Relaxed crystal structures

RbNaCd2Sb2 (P-3m1), relaxed in r2SCAN+rVV10:
{"group": "P-3m1", "cell": {"a": 4.839, "c": 9.009}, "sites": [["Na", "1a", 0, 0, 0], ["Rb", "1b", 0, 0, 0.5], ["Cd", "2d", "1/3", "2/3", 0.1565], ["Sb", "2d", "1/3", "2/3", 0.7787]]}

Rb2MgCdSb2 (P-6m2), relaxed in r2SCAN+rVV10:
{"group": "P-6m2", "cell": {"a": 4.827, "c": 10.884}, "sites": [["Rb", "2g", 0, 0, 0.2479], ["Cd", "1c", "1/3", "2/3", 0], ["Sb", "1e", "2/3", "1/3", 0], ["Mg", "1f", "2/3", "1/3", 0.5], ["Sb", "1d", "1/3", "2/3", 0.5]]}

Rb2CuAlSb2 (Pmmn), relaxed in r2SCAN+rVV10:
{"group": "Pmmn", "origin": 2, "cell": {"a": 4.492, "b": 11.194, "c": 7.781}, "sites": [["Rb", "4e", 0.25, -0.0028, 0.2662], ["Cu", "2a", 0.25, 0.25, 0.5709], ["Sb", "2a", 0.25, 0.25, 0.9033], ["Al", "2b", 0.75, 0.25, 0.0909], ["Sb", "2b", 0.75, 0.25, 0.4226]]}
